Relaxed structures from a DFT study of these cases:
- a 2-atom Ni cluster on bare AlN(10-10)
- a single Ni adatom on bare AlN(10-10)
- a 3-atom Ni cluster on bare AlN(10-10)
- a 4-atom Ni cluster on bare AlN(10-10)
- a 5-atom Ni cluster on bare AlN(10-10)
- a 6-atom Ni cluster on bare AlN(10-10)

They can include metastable forms and reference structures, such as a clean host or a free molecule. Learned potentials proposed many of the starting structures, and made any amorphous part.

A slab (Al48N48Ni, net moment 2 μB), relaxed in r2SCAN+rVV10 with the first 48 atoms held:
97
Lattice="10.556 0 0 -4.6852 8.7729 0 0 0 27.4" pbc="T T F"
N 8.3 0.931 2
N 0.482 2.393 2
N 3.22 3.856 2
N 5.958 5.318 2
N -1.861 6.78 2
N 0.877 8.242 2
Al 1.306 0.851 2.201
Al 4.044 2.313 2.201
Al 6.782 3.775 2.201
Al -1.037 5.237 2.201
Al 1.701 6.699 2.201
Al 4.439 8.161 2.201
Al 6.656 0.716 2.763
N 3.024 0.928 2.84
Al -1.162 2.178 2.763
N 5.762 2.39 2.84
Al 1.576 3.64 2.763
N -2.057 3.853 2.84
Al 4.313 5.102 2.763
N 0.681 5.315 2.84
Al -3.505 6.564 2.763
N 3.419 6.777 2.84
Al -0.767 8.026 2.763
N -4.399 8.239 2.84
N 6.92 0.221 4.64
N -0.898 1.683 4.64
N 1.84 3.146 4.64
N 4.577 4.608 4.64
N -3.241 6.07 4.64
N -0.503 7.532 4.64
Al -0.01 0.019 4.68
Al 2.728 1.482 4.68
Al 5.466 2.944 4.68
Al -2.352 4.406 4.68
Al 0.386 5.868 4.68
Al 3.124 7.33 4.68
Al 5.277 0.003 5.512
N 1.644 0.218 5.535
Al 8.015 1.465 5.512
N 4.381 1.681 5.535
Al 0.197 2.927 5.512
N 7.119 3.143 5.535
Al 2.935 4.389 5.512
N -0.699 4.605 5.535
Al 5.672 5.852 5.512
N 2.039 6.067 5.535
Al -2.146 7.314 5.512
N 4.776 7.529 5.535
Al 1.377 0.742 7.329
N 8.282 0.945 7.322
N 0.481 2.416 7.322
Al 6.835 3.659 7.343
N 3.217 3.881 7.34
Al -0.97 5.128 7.343
N 5.941 5.332 7.308
N -1.863 6.802 7.308
Al 4.489 8.042 7.33
N 0.857 8.258 7.34
Al 4.1 2.192 7.36
Al 1.77 6.585 7.36
Al -1.187 2.224 8.149
Al 6.63 0.748 8.189
N 2.996 0.944 8.248
N 5.743 2.415 8.231
Al 1.563 3.679 8.189
N -2.066 3.87 8.19
Al 4.317 5.141 8.214
N 0.671 5.344 8.231
Al -3.517 6.587 8.155
N 3.422 6.809 8.247
Al -0.801 8.045 8.214
N -4.411 8.261 8.166
Al -0.008 0.016 9.945
N -3.215 6.022 9.907
N 6.936 0.189 10.039
N -0.893 1.674 9.982
N 1.857 3.114 10.039
Al 2.732 1.424 10.125
Al 5.472 2.916 10.113
Al -2.334 4.372 10.056
N 4.611 4.614 10.067
Al 0.405 5.847 10.113
Al 3.169 7.295 10.125
N -0.527 7.507 10.068
Al 7.949 1.593 10.644
Al 0.127 3.053 10.644
Al 5.208 0.107 10.681
Al 2.886 4.505 10.681
N 7.13 3.132 10.845
N -0.696 4.59 10.845
Al 5.729 5.925 10.81
Al -2.239 7.307 10.811
N 1.583 0.165 10.878
N 4.38 1.653 10.874
N 2.062 6.053 10.874
N 4.855 7.55 10.878
Ni -4.179 7.829 12.228

A slab (Al48N48Ni), relaxed in r2SCAN+rVV10 with the first 48 atoms held:
97
Lattice="10.556 0 0 -4.6852 8.7729 0 0 0 27.4" pbc="T T F"
N 8.3 0.931 2
N 0.482 2.393 2
N 3.22 3.856 2
N 5.958 5.318 2
N -1.861 6.78 2
N 0.877 8.242 2
Al 1.306 0.851 2.201
Al 4.044 2.313 2.201
Al 6.782 3.775 2.201
Al -1.037 5.237 2.201
Al 1.701 6.699 2.201
Al 4.439 8.161 2.201
Al 6.656 0.716 2.763
N 3.024 0.928 2.84
Al -1.162 2.178 2.763
N 5.762 2.39 2.84
Al 1.576 3.64 2.763
N -2.057 3.853 2.84
Al 4.313 5.102 2.763
N 0.681 5.315 2.84
Al -3.505 6.564 2.763
N 3.419 6.777 2.84
Al -0.767 8.026 2.763
N -4.399 8.239 2.84
N 6.92 0.221 4.64
N -0.898 1.683 4.64
N 1.84 3.146 4.64
N 4.577 4.608 4.64
N -3.241 6.07 4.64
N -0.503 7.532 4.64
Al -0.01 0.019 4.68
Al 2.728 1.482 4.68
Al 5.466 2.944 4.68
Al -2.352 4.406 4.68
Al 0.386 5.868 4.68
Al 3.124 7.33 4.68
Al 5.277 0.003 5.512
N 1.644 0.218 5.535
Al 8.015 1.465 5.512
N 4.381 1.681 5.535
Al 0.197 2.927 5.512
N 7.119 3.143 5.535
Al 2.935 4.389 5.512
N -0.699 4.605 5.535
Al 5.672 5.852 5.512
N 2.039 6.067 5.535
Al -2.146 7.314 5.512
N 4.776 7.529 5.535
Al 1.37 0.734 7.348
N 8.29 0.95 7.322
Al 4.108 2.199 7.347
N 0.475 2.414 7.326
Al 6.84 3.664 7.341
N 3.216 3.878 7.322
Al -0.978 5.121 7.346
N 5.948 5.336 7.313
Al 1.763 6.581 7.347
N -1.877 6.795 7.322
Al 4.501 8.045 7.345
N 0.864 8.259 7.326
Al 6.643 0.738 8.176
N 3.015 0.953 8.22
Al -1.174 2.201 8.176
N 5.763 2.41 8.229
Al 1.565 3.676 8.179
N 8.482 3.862 8.229
Al 4.302 5.154 8.188
N 0.665 5.336 8.22
Al 7.014 6.602 8.188
N 3.401 6.811 8.215
Al -0.791 8.055 8.179
N -4.418 8.273 8.215
N 6.94 0.201 10.026
N 9.664 1.655 10.026
N 1.858 3.12 10.022
N 4.583 4.59 9.985
N -3.229 6.055 9.985
N -0.492 7.503 10.022
Al 2.745 1.441 10.098
Al 5.433 2.918 10.067
Al -2.312 4.419 10.067
Al 0.41 5.832 10.098
Al 3.172 7.278 10.102
Al 5.877 8.723 10.102
Al 5.217 0.106 10.656
Al 7.97 1.549 10.679
Al 0.144 3.035 10.656
Al 2.886 4.509 10.657
Al -2.218 7.42 10.657
N 1.652 0.198 10.858
N 4.397 1.652 10.863
N 7.125 3.131 10.906
N -0.684 4.576 10.863
Al 5.656 5.883 10.881
N 2.051 6.049 10.858
N 4.805 7.476 10.866
Ni 6.586 4.141 12.352

A slab (Al48N48Ni), relaxed in PBEsol with the first 48 atoms held:
97
Lattice="10.556 0 0 -4.6852 8.7729 0 0 0 27.4" pbc="T T F"
N 8.3 0.931 2
N 0.482 2.393 2
N 3.22 3.856 2
N 5.958 5.318 2
N -1.861 6.78 2
N 0.877 8.242 2
Al 1.306 0.851 2.201
Al 4.044 2.313 2.201
Al 6.782 3.775 2.201
Al -1.037 5.237 2.201
Al 1.701 6.699 2.201
Al 4.439 8.161 2.201
Al 6.656 0.716 2.763
N 3.024 0.928 2.84
Al -1.162 2.178 2.763
N 5.762 2.39 2.84
Al 1.576 3.64 2.763
N -2.057 3.853 2.84
Al 4.313 5.102 2.763
N 0.681 5.315 2.84
Al -3.505 6.564 2.763
N 3.419 6.777 2.84
Al -0.767 8.026 2.763
N -4.399 8.239 2.84
N 6.92 0.221 4.64
N -0.898 1.683 4.64
N 1.84 3.146 4.64
N 4.577 4.608 4.64
N -3.241 6.07 4.64
N -0.503 7.532 4.64
Al -0.01 0.019 4.68
Al 2.728 1.482 4.68
Al 5.466 2.944 4.68
Al -2.352 4.406 4.68
Al 0.386 5.868 4.68
Al 3.124 7.33 4.68
Al 5.277 0.003 5.512
N 1.644 0.218 5.535
Al 8.015 1.465 5.512
N 4.381 1.681 5.535
Al 0.197 2.927 5.512
N 7.119 3.143 5.535
Al 2.935 4.389 5.512
N -0.699 4.605 5.535
Al 5.672 5.852 5.512
N 2.039 6.067 5.535
Al -2.146 7.314 5.512
N 4.776 7.529 5.535
Al 1.378 0.741 7.338
N 8.282 0.945 7.326
N 0.48 2.416 7.326
Al 6.836 3.659 7.349
N 3.216 3.881 7.341
Al -0.97 5.127 7.349
N 5.939 5.333 7.314
N -1.864 6.804 7.314
Al 4.489 8.04 7.339
N 0.858 8.26 7.341
Al 4.101 2.192 7.365
Al 1.77 6.584 7.364
Al 6.631 0.748 8.2
Al -1.186 2.222 8.162
N 5.743 2.418 8.243
Al 1.563 3.678 8.2
N -2.068 3.873 8.203
Al 4.313 5.139 8.223
N 0.669 5.346 8.243
Al -3.515 6.584 8.167
Al -0.798 8.047 8.223
N -4.41 8.259 8.187
N 2.997 0.948 8.262
N 3.417 6.81 8.262
N -3.213 6.019 9.93
Al -0.006 0.013 9.975
N 6.934 0.188 10.048
N -0.893 1.673 9.995
N 1.859 3.115 10.048
Al 2.75 1.435 10.143
Al 5.48 2.919 10.126
Al -2.331 4.366 10.074
N 4.608 4.613 10.073
Al 0.399 5.843 10.126
Al 3.15 7.286 10.143
N -0.524 7.509 10.073
Al 5.207 0.113 10.695
Al 7.95 1.59 10.666
Al 0.13 3.051 10.666
Al 2.882 4.509 10.695
Al 5.709 5.94 10.806
Al -2.24 7.332 10.807
N 1.605 0.2 10.919
N 4.39 1.668 10.912
N 7.131 3.137 10.885
N -0.701 4.592 10.885
N 2.044 6.053 10.912
N 4.814 7.551 10.919
Ni -4.206 7.877 12.107

A slab (Al48N48Ni), relaxed in rev-vdW-DF2 with the first 48 atoms held:
97
Lattice="10.556 0 0 -4.6852 8.7729 0 0 0 27.4" pbc="T T F"
N 8.3 0.931 2
N 0.482 2.393 2
N 3.22 3.856 2
N 5.958 5.318 2
N -1.861 6.78 2
N 0.877 8.242 2
Al 1.306 0.851 2.201
Al 4.044 2.313 2.201
Al 6.782 3.775 2.201
Al -1.037 5.237 2.201
Al 1.701 6.699 2.201
Al 4.439 8.161 2.201
Al 6.656 0.716 2.763
N 3.024 0.928 2.84
Al -1.162 2.178 2.763
N 5.762 2.39 2.84
Al 1.576 3.64 2.763
N -2.057 3.853 2.84
Al 4.313 5.102 2.763
N 0.681 5.315 2.84
Al -3.505 6.564 2.763
N 3.419 6.777 2.84
Al -0.767 8.026 2.763
N -4.399 8.239 2.84
N 6.92 0.221 4.64
N -0.898 1.683 4.64
N 1.84 3.146 4.64
N 4.577 4.608 4.64
N -3.241 6.07 4.64
N -0.503 7.532 4.64
Al -0.01 0.019 4.68
Al 2.728 1.482 4.68
Al 5.466 2.944 4.68
Al -2.352 4.406 4.68
Al 0.386 5.868 4.68
Al 3.124 7.33 4.68
Al 5.277 0.003 5.512
N 1.644 0.218 5.535
Al 8.015 1.465 5.512
N 4.381 1.681 5.535
Al 0.197 2.927 5.512
N 7.119 3.143 5.535
Al 2.935 4.389 5.512
N -0.699 4.605 5.535
Al 5.672 5.852 5.512
N 2.039 6.067 5.535
Al -2.146 7.314 5.512
N 4.776 7.529 5.535
Al 1.378 0.74 7.345
N 8.283 0.947 7.332
N 0.479 2.417 7.332
N 3.215 3.881 7.346
N 5.939 5.334 7.321
N -1.863 6.804 7.321
Al 4.49 8.04 7.345
N 0.858 8.26 7.346
Al 4.101 2.192 7.37
Al 6.836 3.658 7.355
Al -0.97 5.126 7.355
Al 1.77 6.584 7.37
Al 6.632 0.747 8.213
Al -1.185 2.221 8.177
Al 1.563 3.678 8.213
N -2.068 3.874 8.217
Al 4.312 5.138 8.234
Al -3.515 6.583 8.182
Al -0.796 8.047 8.234
N -4.41 8.259 8.199
N 2.998 0.948 8.274
N 5.742 2.417 8.255
N 0.67 5.346 8.255
N 3.417 6.81 8.274
Al -0.004 0.008 9.995
N -0.891 1.67 10.015
N -3.215 6.022 9.954
N 6.935 0.188 10.066
Al 5.48 2.917 10.145
N 1.859 3.114 10.066
Al -2.331 4.367 10.093
N 4.607 4.61 10.089
Al 0.4 5.842 10.145
N -0.522 7.508 10.089
Al 2.749 1.434 10.161
Al 3.151 7.287 10.161
Al 5.212 0.106 10.733
Al 7.954 1.583 10.703
Al 0.133 3.043 10.703
Al 2.886 4.501 10.733
Al 5.709 5.931 10.838
Al -2.232 7.328 10.839
N 1.606 0.189 10.926
N 4.39 1.663 10.928
N 7.133 3.133 10.902
N -0.699 4.588 10.902
N 2.048 6.05 10.928
N 4.822 7.544 10.926
Ni -4.198 7.864 12.191

A slab (Al48N48Ni2, net moment 2 μB), relaxed in r2SCAN+rVV10 with the first 48 atoms held:
98
Lattice="10.556 0 0 -4.6852 8.7729 0 0 0 27.4" pbc="T T F"
N 8.3 0.931 2
N 0.482 2.393 2
N 3.22 3.856 2
N 5.958 5.318 2
N -1.861 6.78 2
N 0.877 8.242 2
Al 1.306 0.851 2.201
Al 4.044 2.313 2.201
Al 6.782 3.775 2.201
Al -1.037 5.237 2.201
Al 1.701 6.699 2.201
Al 4.439 8.161 2.201
Al 6.656 0.716 2.763
N 3.024 0.928 2.84
Al -1.162 2.178 2.763
N 5.762 2.39 2.84
Al 1.576 3.64 2.763
N -2.057 3.853 2.84
Al 4.313 5.102 2.763
N 0.681 5.315 2.84
Al -3.505 6.564 2.763
N 3.419 6.777 2.84
Al -0.767 8.026 2.763
N -4.399 8.239 2.84
N 6.92 0.221 4.64
N -0.898 1.683 4.64
N 1.84 3.146 4.64
N 4.577 4.608 4.64
N -3.241 6.07 4.64
N -0.503 7.532 4.64
Al -0.01 0.019 4.68
Al 2.728 1.482 4.68
Al 5.466 2.944 4.68
Al -2.352 4.406 4.68
Al 0.386 5.868 4.68
Al 3.124 7.33 4.68
Al 5.277 0.003 5.512
N 1.644 0.218 5.535
Al 8.015 1.465 5.512
N 4.381 1.681 5.535
Al 0.197 2.927 5.512
N 7.119 3.143 5.535
Al 2.935 4.389 5.512
N -0.699 4.605 5.535
Al 5.672 5.852 5.512
N 2.039 6.067 5.535
Al -2.146 7.314 5.512
N 4.776 7.529 5.535
Al 1.364 0.731 7.345
N 8.277 0.944 7.331
Al 4.111 2.198 7.345
N 0.466 2.408 7.322
N 3.217 3.877 7.323
Al -0.978 5.129 7.338
N 5.959 5.344 7.331
Al 1.759 6.59 7.337
N -1.869 6.8 7.309
N 0.865 8.26 7.309
Al 6.847 3.66 7.351
Al 4.498 8.043 7.351
Al 6.613 0.742 8.205
N 2.998 0.976 8.205
Al 9.373 2.197 8.18
N 5.75 2.422 8.223
Al 1.571 3.649 8.168
N -2.053 3.877 8.234
Al 4.309 5.13 8.18
N 0.681 5.315 8.219
Al -3.502 6.615 8.205
N 3.396 6.787 8.235
Al -0.799 8.087 8.172
N 6.137 8.266 8.223
N -0.499 7.524 9.915
N 6.917 0.193 10.028
N -0.885 1.658 10.03
N 1.851 3.124 10.024
N 4.591 4.583 10.03
Al 0.38 5.88 10.007
N -3.216 6.056 10.028
Al 2.769 1.405 10.099
Al 5.48 2.874 10.109
Al 8.181 4.376 10.079
Al 3.161 7.332 10.079
Al -4.644 8.742 10.109
Al 7.942 1.564 10.663
Al 0.153 3.004 10.673
Al 2.895 4.468 10.673
Al 5.631 5.967 10.663
Al 5.208 0.02 10.869
N 1.673 0.177 10.862
N 4.4 1.633 10.862
N 7.134 3.12 10.87
N -0.685 4.585 10.913
N 2.047 6.045 10.914
Al -2.12 7.381 10.871
N 4.787 7.504 10.87
Ni -0.877 5.815 12.361
Ni 1.128 6.885 12.361

A slab (Al48N48Ni2, net moment 2 μB), relaxed in PBEsol with the first 48 atoms held:
98
Lattice="10.556 0 0 -4.6852 8.7729 0 0 0 27.4" pbc="T T F"
N 8.3 0.931 2
N 0.482 2.393 2
N 3.22 3.856 2
N 5.958 5.318 2
N -1.861 6.78 2
N 0.877 8.242 2
Al 1.306 0.851 2.201
Al 4.044 2.313 2.201
Al 6.782 3.775 2.201
Al -1.037 5.237 2.201
Al 1.701 6.699 2.201
Al 4.439 8.161 2.201
Al 6.656 0.716 2.763
N 3.024 0.928 2.84
Al -1.162 2.178 2.763
N 5.762 2.39 2.84
Al 1.576 3.64 2.763
N -2.057 3.853 2.84
Al 4.313 5.102 2.763
N 0.681 5.315 2.84
Al -3.505 6.564 2.763
N 3.419 6.777 2.84
Al -0.767 8.026 2.763
N -4.399 8.239 2.84
N 6.92 0.221 4.64
N -0.898 1.683 4.64
N 1.84 3.146 4.64
N 4.577 4.608 4.64
N -3.241 6.07 4.64
N -0.503 7.532 4.64
Al -0.01 0.019 4.68
Al 2.728 1.482 4.68
Al 5.466 2.944 4.68
Al -2.352 4.406 4.68
Al 0.386 5.868 4.68
Al 3.124 7.33 4.68
Al 5.277 0.003 5.512
N 1.644 0.218 5.535
Al 8.015 1.465 5.512
N 4.381 1.681 5.535
Al 0.197 2.927 5.512
N 7.119 3.143 5.535
Al 2.935 4.389 5.512
N -0.699 4.605 5.535
Al 5.672 5.852 5.512
N 2.039 6.067 5.535
Al -2.146 7.314 5.512
N 4.776 7.529 5.535
Al 1.362 0.731 7.349
N 8.276 0.945 7.337
Al 4.112 2.2 7.349
N 0.464 2.409 7.327
N 3.217 3.879 7.327
Al -0.976 5.128 7.345
N 5.96 5.345 7.337
Al 1.758 6.587 7.345
N -1.87 6.8 7.311
N 0.866 8.26 7.311
Al 6.85 3.66 7.358
Al 4.497 8.04 7.358
Al 6.612 0.74 8.217
N 2.996 0.98 8.214
Al 9.374 2.195 8.194
N 5.75 2.423 8.236
Al 1.573 3.645 8.182
Al 4.31 5.128 8.194
N 0.681 5.314 8.236
Al -3.501 6.614 8.217
Al -0.801 8.089 8.174
N 6.136 8.267 8.236
N -2.051 3.879 8.251
N 3.394 6.787 8.251
N -0.502 7.529 9.916
N 6.915 0.19 10.042
N -0.884 1.653 10.044
N 1.856 3.116 10.037
N 4.595 4.579 10.044
Al 0.378 5.882 10.027
N -3.212 6.057 10.042
Al 2.774 1.396 10.113
Al 5.482 2.867 10.124
Al 8.18 4.372 10.099
Al 3.165 7.332 10.099
Al -4.64 8.736 10.124
Al 7.941 1.564 10.68
Al 0.16 2.994 10.7
Al 2.9 4.457 10.7
Al 5.631 5.968 10.68
Al 5.207 0.01 10.891
N 1.673 0.176 10.897
N 4.4 1.633 10.897
N 7.13 3.122 10.905
N -0.685 4.581 10.947
N 2.051 6.042 10.947
Al -2.113 7.376 10.891
N 4.787 7.508 10.905
Ni -0.856 5.812 12.338
Ni 1.122 6.868 12.338

A slab (Al48N48Ni2, net moment 2 μB), relaxed in rev-vdW-DF2 with the first 48 atoms held:
98
Lattice="10.556 0 0 -4.6852 8.7729 0 0 0 27.4" pbc="T T F"
N 8.3 0.931 2
N 0.482 2.393 2
N 3.22 3.856 2
N 5.958 5.318 2
N -1.861 6.78 2
N 0.877 8.242 2
Al 1.306 0.851 2.201
Al 4.044 2.313 2.201
Al 6.782 3.775 2.201
Al -1.037 5.237 2.201
Al 1.701 6.699 2.201
Al 4.439 8.161 2.201
Al 6.656 0.716 2.763
N 3.024 0.928 2.84
Al -1.162 2.178 2.763
N 5.762 2.39 2.84
Al 1.576 3.64 2.763
N -2.057 3.853 2.84
Al 4.313 5.102 2.763
N 0.681 5.315 2.84
Al -3.505 6.564 2.763
N 3.419 6.777 2.84
Al -0.767 8.026 2.763
N -4.399 8.239 2.84
N 6.92 0.221 4.64
N -0.898 1.683 4.64
N 1.84 3.146 4.64
N 4.577 4.608 4.64
N -3.241 6.07 4.64
N -0.503 7.532 4.64
Al -0.01 0.019 4.68
Al 2.728 1.482 4.68
Al 5.466 2.944 4.68
Al -2.352 4.406 4.68
Al 0.386 5.868 4.68
Al 3.124 7.33 4.68
Al 5.277 0.003 5.512
N 1.644 0.218 5.535
Al 8.015 1.465 5.512
N 4.381 1.681 5.535
Al 0.197 2.927 5.512
N 7.119 3.143 5.535
Al 2.935 4.389 5.512
N -0.699 4.605 5.535
Al 5.672 5.852 5.512
N 2.039 6.067 5.535
Al -2.146 7.314 5.512
N 4.776 7.529 5.535
N 8.277 0.946 7.342
N 0.465 2.41 7.332
N 3.216 3.879 7.333
Al -0.977 5.127 7.35
N 5.958 5.346 7.342
Al 1.759 6.588 7.35
N -1.87 6.801 7.319
N 0.865 8.262 7.319
Al 1.363 0.73 7.356
Al 4.112 2.198 7.357
Al 6.848 3.659 7.363
Al 4.498 8.042 7.364
Al 6.614 0.74 8.229
N 2.997 0.978 8.229
Al 9.375 2.195 8.206
N 5.749 2.424 8.249
Al 1.572 3.646 8.194
Al 4.309 5.128 8.206
N 0.68 5.316 8.243
Al -3.502 6.612 8.229
Al -0.799 8.086 8.193
N 6.136 8.268 8.249
N -2.053 3.879 8.261
N 3.395 6.788 8.261
N -0.5 7.526 9.945
Al 0.38 5.878 10.04
N 6.917 0.191 10.059
Al 2.772 1.399 10.133
N -0.883 1.656 10.062
Al 5.482 2.87 10.144
N 1.854 3.118 10.055
Al 8.183 4.372 10.114
N 4.592 4.58 10.062
N -3.214 6.056 10.059
Al 3.163 7.329 10.114
Al -4.642 8.738 10.144
Al 7.946 1.558 10.717
Al 0.162 2.991 10.737
Al 2.901 4.454 10.737
Al 5.634 5.961 10.717
Al 5.212 0.011 10.921
N 1.673 0.175 10.917
N 4.4 1.632 10.916
N 7.133 3.121 10.922
Al -2.116 7.372 10.922
N 4.787 7.505 10.922
N -0.682 4.585 10.962
N 2.046 6.042 10.962
Ni -0.872 5.806 12.404
Ni 1.135 6.877 12.403

A slab (Al48N48Ni3, net moment 2 μB), relaxed in r2SCAN+rVV10 with the first 48 atoms held:
99
Lattice="10.556 0 0 -4.6852 8.7729 0 0 0 27.4" pbc="T T F"
N 8.3 0.931 2
N 0.482 2.393 2
N 3.22 3.856 2
N 5.958 5.318 2
N -1.861 6.78 2
N 0.877 8.242 2
Al 1.306 0.851 2.201
Al 4.044 2.313 2.201
Al 6.782 3.775 2.201
Al -1.037 5.237 2.201
Al 1.701 6.699 2.201
Al 4.439 8.161 2.201
Al 6.656 0.716 2.763
N 3.024 0.928 2.84
Al -1.162 2.178 2.763
N 5.762 2.39 2.84
Al 1.576 3.64 2.763
N -2.057 3.853 2.84
Al 4.313 5.102 2.763
N 0.681 5.315 2.84
Al -3.505 6.564 2.763
N 3.419 6.777 2.84
Al -0.767 8.026 2.763
N -4.399 8.239 2.84
N 6.92 0.221 4.64
N -0.898 1.683 4.64
N 1.84 3.146 4.64
N 4.577 4.608 4.64
N -3.241 6.07 4.64
N -0.503 7.532 4.64
Al -0.01 0.019 4.68
Al 2.728 1.482 4.68
Al 5.466 2.944 4.68
Al -2.352 4.406 4.68
Al 0.386 5.868 4.68
Al 3.124 7.33 4.68
Al 5.277 0.003 5.512
N 1.644 0.218 5.535
Al 8.015 1.465 5.512
N 4.381 1.681 5.535
Al 0.197 2.927 5.512
N 7.119 3.143 5.535
Al 2.935 4.389 5.512
N -0.699 4.605 5.535
Al 5.672 5.852 5.512
N 2.039 6.067 5.535
Al -2.146 7.314 5.512
N 4.776 7.529 5.535
Al 1.367 0.736 7.346
N 8.293 0.95 7.326
Al 4.102 2.201 7.344
N 0.477 2.417 7.329
Al 6.843 3.664 7.344
N 3.21 3.877 7.319
Al -0.975 5.123 7.346
N 5.945 5.338 7.319
Al 1.761 6.582 7.34
N -1.878 6.798 7.329
Al 4.503 8.046 7.341
N 0.865 8.257 7.326
Al 6.635 0.755 8.17
N 3.007 0.955 8.22
Al -1.177 2.22 8.18
N 5.75 2.413 8.207
Al 1.572 3.678 8.2
N -2.069 3.881 8.22
Al 4.299 5.129 8.194
N 0.671 5.343 8.226
Al 7.022 6.588 8.2
N 3.405 6.803 8.218
Al -0.793 8.063 8.18
N 6.138 8.263 8.226
N 6.932 0.198 10.015
N -0.883 1.668 10.025
N 1.859 3.131 10.03
N 4.59 4.583 9.983
N 7.316 6.046 10.03
Al 3.139 7.302 10.043
N -0.498 7.51 10.025
Al 0.03 0.005 10.078
Al 2.741 1.453 10.097
Al 5.48 2.918 10.076
Al -2.336 4.379 10.096
Al 0.376 5.827 10.078
Al 5.209 0.128 10.654
Al 7.95 1.591 10.654
Al 0.147 3.048 10.675
Al -2.218 7.422 10.675
N 4.389 1.672 10.849
N 7.122 3.131 10.85
Al 2.944 4.426 10.816
Al 5.637 5.864 10.816
N 1.654 0.202 10.871
N -0.692 4.587 10.871
N 2.03 6.059 10.852
N 4.788 7.532 10.852
Ni 2.65 5.846 12.619
Ni 4.62 6.896 12.619
Ni 4.099 5.498 14.301

A slab (Al48N48Ni3, net moment 2 μB), relaxed in r2SCAN+rVV10 with the first 48 atoms held:
99
Lattice="10.556 0 0 -4.6852 8.7729 0 0 0 27.4" pbc="T T F"
N 8.3 0.931 2
N 0.482 2.393 2
N 3.22 3.856 2
N 5.958 5.318 2
N -1.861 6.78 2
N 0.877 8.242 2
Al 1.306 0.851 2.201
Al 4.044 2.313 2.201
Al 6.782 3.775 2.201
Al -1.037 5.237 2.201
Al 1.701 6.699 2.201
Al 4.439 8.161 2.201
Al 6.656 0.716 2.763
N 3.024 0.928 2.84
Al -1.162 2.178 2.763
N 5.762 2.39 2.84
Al 1.576 3.64 2.763
N -2.057 3.853 2.84
Al 4.313 5.102 2.763
N 0.681 5.315 2.84
Al -3.505 6.564 2.763
N 3.419 6.777 2.84
Al -0.767 8.026 2.763
N -4.399 8.239 2.84
N 6.92 0.221 4.64
N -0.898 1.683 4.64
N 1.84 3.146 4.64
N 4.577 4.608 4.64
N -3.241 6.07 4.64
N -0.503 7.532 4.64
Al -0.01 0.019 4.68
Al 2.728 1.482 4.68
Al 5.466 2.944 4.68
Al -2.352 4.406 4.68
Al 0.386 5.868 4.68
Al 3.124 7.33 4.68
Al 5.277 0.003 5.512
N 1.644 0.218 5.535
Al 8.015 1.465 5.512
N 4.381 1.681 5.535
Al 0.197 2.927 5.512
N 7.119 3.143 5.535
Al 2.935 4.389 5.512
N -0.699 4.605 5.535
Al 5.672 5.852 5.512
N 2.039 6.067 5.535
Al -2.146 7.314 5.512
N 4.776 7.529 5.535
Al 1.365 0.741 7.338
N 8.302 0.958 7.333
Al 4.101 2.204 7.339
N 0.472 2.41 7.304
N 3.211 3.875 7.305
Al -0.981 5.117 7.344
N 5.934 5.331 7.333
Al 1.768 6.587 7.343
N -1.879 6.793 7.323
N 0.875 8.266 7.324
Al 6.842 3.657 7.353
Al 4.504 8.047 7.353
Al 6.652 0.747 8.181
N 3.024 0.927 8.219
Al -1.155 2.227 8.21
N 5.738 2.404 8.239
Al 1.544 3.697 8.158
N 8.483 3.878 8.227
Al 4.271 5.126 8.207
N 0.656 5.362 8.201
Al 7.029 6.584 8.183
N 3.406 6.806 8.227
Al -0.774 8.036 8.167
N -4.397 8.264 8.236
N 1.852 3.134 9.886
N 6.936 0.201 10.031
Al 2.717 1.485 10.012
N -0.866 1.677 10.036
N 4.567 4.578 10.038
N 7.326 6.035 10.03
N -0.492 7.511 10.02
Al 5.505 2.946 10.087
Al -2.301 4.353 10.113
Al 0.42 5.799 10.086
Al 3.138 7.269 10.109
Al 5.841 8.764 10.086
Al 5.239 0.08 10.669
Al 7.979 1.583 10.666
Al 5.598 5.95 10.666
Al -2.188 7.377 10.678
Al 2.847 4.413 10.849
N 1.658 0.176 10.914
N 4.395 1.656 10.918
Al 0.245 3.001 10.886
N 7.132 3.118 10.876
N -0.666 4.573 10.873
N 2.043 6.036 10.867
N 4.789 7.505 10.871
Ni 1.472 1.442 12.32
Ni 3.458 2.47 12.371
Ni 1.671 3.688 12.957
